Relaxed surfaces of Sn2S3 (R-3m)

Miller indices refer to the conventional cell with roughly a = 3.8 Å, c = 27.3 Å. A slab's termination, or an adsorbate's site, needn't be the most stable one. Unless it was free, the lattice is the bulk crystal's, which may come from another functional.

A (0001) slab (6 S and 4 Sn atoms), relaxed in r2SCAN+rVV10:
10
Lattice="3.8567 0 0 -1.9284 3.34 0 0 0 29.3377" pbc="T T F"
S 0 0 7.14
Sn 1.928 1.113 8.493
S 0 2.227 10.192
Sn 0 0 11.891
S 1.928 1.113 13.243
S 0 2.227 16.094
Sn 0 0 17.447
S 1.928 1.113 19.146
Sn 0 2.227 20.845
S 0 0 22.198
